Relaxed structures: Pnma SrHfO3(001) on P4mm BaTiO3(110)

1 cell of SrHfO3(001) on 2 of BaTiO3(110), with [100] along [1-10]; the film is strained by −0.9% and −2.7% in the plane and +1.4% along its normal. The learned potential PET-MAD placed the film on the substrate, for up to three pairs of terminations. DFT then relaxed up to 6 Å on each side of the interface, with the rest of the substrate held and the rest of the film rigid, and the same atoms of each slab alone.

The interface (14 Ba, 14 Hf, 84 O, 14 Sr and 14 Ti atoms), relaxed in r2SCAN+rVV10:
140
Lattice="0 5.6231 0 -8.0758 0 0 0 0 53.76" pbc="T T F"
O -6.103 1.396 7.187
O -2.065 1.396 7.187
Ba -4.04 5.618 8.209
Ba -0.002 5.618 8.209
O -4.111 2.929 8.37
O -0.073 2.929 8.37
Ti -6.017 2.592 8.451
Ti -1.979 2.592 8.451
O -6.12 4.353 9.694
O -2.082 4.353 9.694
O -6.091 1.456 9.858
O -2.053 1.456 9.858
Ba -8.06 2.79 11.207
Ba -4.022 2.79 11.207
Ti -5.972 5.542 11.164
Ti -1.935 5.542 11.164
O -4.129 5.612 11.162
O -0.091 5.612 11.162
O -6.101 1.406 12.59
O -2.063 1.406 12.59
O -6.101 4.217 12.59
O -2.063 4.217 12.59
Ba -8.063 0 13.995
Ba -4.025 0 13.995
Ti -5.989 2.812 13.995
O -4.123 2.812 13.995
Ti -1.951 2.812 13.995
O -0.085 2.812 13.995
O -6.101 1.406 15.401
O -2.063 1.406 15.401
O -6.101 4.217 15.401
O -2.063 4.217 15.401
Ti -5.989 0 16.807
O -4.123 0 16.807
Ti -1.951 0 16.807
O -0.085 0 16.807
Ba -8.063 2.812 16.807
Ba -4.025 2.812 16.807
O -6.101 1.406 18.213
O -2.063 1.406 18.213
O -6.101 4.217 18.213
O -2.063 4.217 18.213
Ba -8.063 0 19.619
Ba -4.025 0 19.619
Ti -5.989 2.812 19.619
O -4.123 2.812 19.619
Ti -1.951 2.812 19.619
O -0.085 2.812 19.619
O -6.107 1.407 21.019
O -2.064 1.403 21.02
O -6.108 4.215 21.026
O -2.064 4.21 21.027
Ti -5.977 0.003 22.427
Ti -1.946 0.007 22.427
O -0.095 0.002 22.439
Ba -8.059 2.814 22.421
Ba -4.023 2.816 22.436
O -4.13 5.62 22.408
O -6.08 1.406 23.824
O -2.089 1.399 23.819
O -6.093 4.238 23.851
O -2.079 4.23 23.854
Ba -4.028 0.005 25.193
O -0.079 2.787 25.185
Ba -8.069 5.611 25.207
Ti -6.002 2.805 25.265
O -4.141 2.836 25.338
Ti -1.913 2.807 25.254
O -6.179 1.433 26.611
O -2.004 1.433 26.611
O -6.249 4.097 26.723
O -1.92 4.098 26.724
O -4.071 5.468 27.858
Sr -4.045 2.846 27.973
Sr -0.01 2.769 28.005
Hf -6.059 0.015 28.146
Hf -2.073 0.015 28.147
O -0.033 0.083 28.377
O -5.743 1.58 29.416
O -2.399 1.567 29.427
O -5.903 4.422 29.774
O -2.244 4.412 29.769
O -0.031 2.802 30.577
Sr -4.069 0.083 31.008
Hf -6.092 2.799 31.034
Hf -2.044 2.796 31.036
Sr -0.029 5.509 31.025
O -4.069 2.788 31.452
O -6.389 1.22 32.321
O -1.749 1.21 32.316
O -6.395 4.032 32.662
O -1.746 4.019 32.673
O -4.068 5.529 33.53
Sr -0.033 2.688 33.938
Sr -4.07 2.91 33.968
Hf -6.088 5.61 33.953
Hf -2.05 5.611 33.953
O -0.034 0.058 34.374
O -5.782 1.565 35.244
O -2.357 1.578 35.232
O -5.787 4.377 35.583
O -2.353 4.39 35.594
O -0.034 2.864 36.452
Sr -4.07 0.098 36.86
Hf -6.089 2.798 36.875
Hf -2.051 2.799 36.875
Sr -0.031 5.5 36.89
O -4.069 2.724 37.297
O -6.392 1.221 38.164
O -1.75 1.207 38.153
O -6.395 4.032 38.505
O -1.746 4.019 38.516
O -4.068 5.529 39.373
Sr -0.033 2.688 39.781
Sr -4.07 2.91 39.811
Hf -6.088 5.61 39.796
Hf -2.05 5.611 39.797
O -0.034 0.058 40.217
O -5.782 1.565 41.087
O -2.357 1.578 41.075
O -5.787 4.377 41.426
O -2.353 4.39 41.437
O -0.033 2.86 42.331
Sr -4.074 0.097 42.715
Hf -6.083 2.828 42.745
Hf -2.059 2.83 42.744
Sr -0.033 5.486 42.682
O -4.07 2.664 43.142
O -6.334 1.094 43.879
O -1.812 1.093 43.874
O -6.283 4.01 44.389
O -1.851 4.009 44.388
Hf -6.138 0.2 45.607
Hf -2.002 0.199 45.604
O -4.068 5.434 45.625
Sr -4.068 2.917 45.666
Sr -0.031 2.903 45.83
O -0.031 5.401 46.081
O -6.037 1.867 46.572
O -2.098 1.866 46.57

The strained slab of Pnma SrHfO3(001) alone (14 Hf, 42 O and 14 Sr atoms), relaxed in r2SCAN+rVV10:
70
Lattice="0 5.6231 0 -8.0758 0 0 0 0 33.6" pbc="T T F"
O -6.141 3.748 7.103
O -2.002 3.749 7.105
O -4.072 0.21 7.589
Sr -4.072 2.698 7.834
Sr -0.034 2.686 8.01
O -0.034 0.156 8.064
Hf -6.039 5.409 8.072
Hf -2.104 5.41 8.075
O -5.894 1.585 9.294
O -2.251 1.588 9.292
O -5.831 4.503 9.791
O -2.309 4.506 9.795
O -0.034 2.946 10.525
Hf -6.097 2.782 10.937
Hf -2.046 2.78 10.939
Sr -4.072 0.131 10.993
Sr -0.031 5.512 10.962
O -4.072 2.737 11.348
O -6.401 1.233 12.247
O -1.744 1.223 12.239
O -6.397 4.035 12.589
O -1.749 4.022 12.6
O -4.071 5.532 13.456
Sr -0.035 2.691 13.864
Sr -4.072 2.913 13.895
Hf -6.091 5.612 13.88
Hf -2.053 5.613 13.88
O -0.036 0.061 14.301
O -5.784 1.567 15.171
O -2.359 1.581 15.159
O -5.79 4.38 15.51
O -2.356 4.393 15.521
O -0.037 2.866 16.379
Sr -4.073 0.1 16.786
Hf -6.092 2.801 16.802
Hf -2.054 2.802 16.801
Sr -0.034 5.503 16.817
O -4.071 2.726 17.223
O -6.395 1.223 18.091
O -1.753 1.21 18.08
O -6.397 4.035 18.432
O -1.749 4.022 18.443
O -4.071 5.532 19.299
Sr -0.035 2.691 19.707
Sr -4.072 2.913 19.738
Hf -6.091 5.612 19.723
Hf -2.053 5.613 19.724
O -0.036 0.061 20.144
O -5.784 1.567 21.014
O -2.359 1.581 21.002
O -5.79 4.38 21.353
O -2.356 4.393 21.364
O -0.035 2.863 22.258
Sr -4.077 0.099 22.642
Sr -0.036 5.488 22.609
Hf -6.086 2.831 22.672
Hf -2.061 2.833 22.671
O -4.073 2.667 23.069
O -6.337 1.097 23.805
O -1.814 1.096 23.801
O -6.286 4.012 24.316
O -1.854 4.012 24.315
Hf -6.141 0.202 25.534
Hf -2.005 0.202 25.531
Sr -4.071 2.92 25.593
O -4.071 5.436 25.552
Sr -0.034 2.906 25.756
O -0.034 5.404 26.008
O -6.039 1.869 26.498
O -2.101 1.868 26.497

The interface (14 Ba, 14 Hf, 84 O, 14 Sr and 14 Ti atoms), relaxed in r2SCAN+rVV10:
140
Lattice="0 5.6231 0 -8.0758 0 0 0 0 53.76" pbc="T T F"
O -6.103 1.396 7.126
O -2.065 1.396 7.126
Ba -4.04 5.618 8.147
Ba -0.002 5.618 8.147
O -4.111 2.929 8.309
O -0.073 2.929 8.309
Ti -6.017 2.592 8.39
Ti -1.979 2.592 8.39
O -6.12 4.353 9.633
O -2.082 4.353 9.633
O -6.091 1.456 9.796
O -2.053 1.456 9.796
Ba -8.06 2.79 11.146
Ba -4.022 2.79 11.146
Ti -5.972 5.542 11.103
Ti -1.935 5.542 11.103
O -4.129 5.612 11.1
O -0.091 5.612 11.1
O -6.101 1.406 12.528
O -2.063 1.406 12.528
O -6.101 4.217 12.528
O -2.063 4.217 12.528
Ba -8.063 0 13.934
Ba -4.025 0 13.934
Ti -5.989 2.812 13.934
O -4.123 2.812 13.934
Ti -1.951 2.812 13.934
O -0.085 2.812 13.934
O -6.101 1.406 15.34
O -2.063 1.406 15.34
O -6.101 4.217 15.34
O -2.063 4.217 15.34
Ti -5.989 0 16.746
O -4.123 0 16.746
Ti -1.951 0 16.746
O -0.085 0 16.746
Ba -8.063 2.812 16.746
Ba -4.025 2.812 16.746
O -6.101 1.406 18.151
O -2.063 1.406 18.151
O -6.101 4.217 18.151
O -2.063 4.217 18.151
Ba -8.063 0 19.557
Ba -4.025 0 19.557
Ti -5.989 2.812 19.557
O -4.123 2.812 19.557
Ti -1.951 2.812 19.557
O -0.085 2.812 19.557
O -6.101 1.41 20.966
O -2.07 1.413 20.965
O -6.103 4.218 20.959
O -2.069 4.221 20.959
O -0.092 0.005 22.347
Ba -8.062 2.808 22.375
Ba -4.02 2.811 22.36
Ti -5.984 5.62 22.366
O -4.132 5.622 22.378
Ti -1.94 5.616 22.366
O -6.117 1.39 23.791
O -2.056 1.391 23.793
O -6.128 4.222 23.76
O -2.042 4.222 23.761
Ba -4.031 0.014 25.146
O -4.117 2.837 25.124
Ba -8.066 5.618 25.133
Ti -5.951 2.819 25.193
Ti -1.964 2.814 25.205
O -0.103 2.787 25.277
O -2.141 4.193 26.549
O -6.044 4.189 26.552
O -5.957 1.524 26.661
O -2.212 1.528 26.663
O -0.033 0.157 27.797
Sr -0.005 2.781 27.912
Sr -4.048 2.856 27.945
Hf -6.11 5.61 28.086
Hf -2.021 5.608 28.085
O -4.071 5.538 28.316
O -1.704 4.044 29.355
O -6.439 4.06 29.369
O -6.282 1.215 29.706
O -1.869 1.201 29.714
O -4.07 2.824 30.517
Sr -0.03 5.543 30.947
Sr -4.067 0.117 30.964
Hf -6.082 2.829 30.976
Hf -2.054 2.825 30.973
O -0.032 2.833 31.391
O -5.788 4.415 32.255
O -2.351 4.405 32.261
O -5.785 1.605 32.613
O -2.358 1.592 32.602
O -0.031 0.096 33.469
Hf -6.089 0.014 33.893
Hf -2.051 0.015 33.892
Sr -0.032 2.714 33.908
Sr -4.071 2.936 33.877
O -4.072 5.566 34.313
O -6.395 4.046 35.172
O -1.744 4.06 35.183
O -6.392 1.235 35.533
O -1.75 1.248 35.523
O -4.073 2.761 36.392
Sr -4.07 0.124 36.829
Hf -6.09 2.826 36.814
Hf -2.052 2.827 36.814
Sr -0.033 5.527 36.799
O -0.031 2.901 37.236
O -5.789 4.418 38.092
O -2.355 4.404 38.104
O -2.358 1.592 38.445
O -5.785 1.605 38.456
O -0.031 0.096 39.312
Hf -6.089 0.014 39.736
Hf -2.051 0.015 39.735
Sr -4.071 2.936 39.72
Sr -0.032 2.714 39.751
O -4.072 5.566 40.157
O -6.395 4.046 41.015
O -1.744 4.06 41.027
O -6.392 1.235 41.377
O -1.75 1.248 41.366
O -4.076 2.856 42.251
Sr -4.038 0.05 42.641
Hf -6.091 2.785 42.676
Hf -2.051 2.847 42.666
Sr -0.044 5.563 42.694
O -0.035 2.855 43.063
O -5.901 4.533 43.802
O -2.409 1.333 44.001
O -2.248 4.212 44.2
O -5.837 1.643 44.373
O -0.033 0.077 45.466
Hf -6.045 5.434 45.536
Hf -2.103 0.298 45.608
Sr -0.02 2.83 45.581
Sr -4.043 2.883 45.712
O -4.062 5.591 46.003
O -6.162 3.779 46.538
O -1.986 1.944 46.631

The strained slab of Pnma SrHfO3(001) alone (14 Hf, 42 O and 14 Sr atoms), relaxed in r2SCAN+rVV10:
70
Lattice="0 5.6231 0 -8.0758 0 0 0 0 33.6" pbc="T T F"
O -2.123 3.726 7.003
O -6.017 1.853 7.053
O -0.047 0.057 7.614
Sr -0.059 2.767 7.886
Sr -4.088 2.815 8.035
Hf -2.007 5.369 8.013
Hf -6.135 0.21 8.06
O -4.074 5.589 8.154
O -6.348 4.007 9.224
O -1.859 1.477 9.382
O -1.736 4.368 9.65
O -6.288 1.125 9.782
O -4.076 2.796 10.543
Sr -4.053 0.083 10.917
Hf -2.057 2.812 10.945
Hf -6.092 2.858 10.928
Sr -0.038 5.598 10.967
O -0.035 2.8 11.341
O -5.824 4.431 12.195
O -2.388 4.357 12.303
O -5.788 1.603 12.582
O -2.361 1.59 12.571
O -0.034 0.093 13.438
Sr -4.074 2.934 13.846
Hf -6.093 0.011 13.862
Hf -2.054 0.013 13.861
Sr -0.036 2.712 13.877
O -4.076 5.564 14.283
O -6.399 4.044 15.141
O -1.748 4.058 15.153
O -6.395 1.232 15.503
O -1.753 1.245 15.492
O -4.076 2.758 16.361
Sr -4.073 0.122 16.798
Hf -6.093 2.823 16.783
Hf -2.055 2.824 16.784
Sr -0.037 5.525 16.768
O -0.035 2.899 17.205
O -5.792 4.415 18.061
O -2.358 4.402 18.073
O -5.788 1.603 18.425
O -2.361 1.59 18.414
O -0.034 0.093 19.281
Hf -6.093 0.011 19.705
Hf -2.054 0.013 19.705
Sr -0.036 2.712 19.72
Sr -4.074 2.934 19.689
O -4.076 5.564 20.126
O -6.399 4.044 20.984
O -1.748 4.058 20.996
O -6.395 1.232 21.346
O -1.753 1.245 21.335
O -4.079 2.854 22.22
Sr -4.042 0.047 22.61
Hf -6.094 2.783 22.645
Hf -2.054 2.844 22.635
Sr -0.048 5.561 22.663
O -0.039 2.852 23.032
O -5.904 4.53 23.771
O -2.413 1.33 23.97
O -2.252 4.209 24.169
O -5.84 1.64 24.342
O -0.036 0.074 25.435
Hf -6.049 5.431 25.505
Hf -2.107 0.296 25.578
Sr -0.023 2.827 25.55
Sr -4.046 2.88 25.681
O -4.066 5.589 25.972
O -6.166 3.777 26.507
O -1.99 1.942 26.601
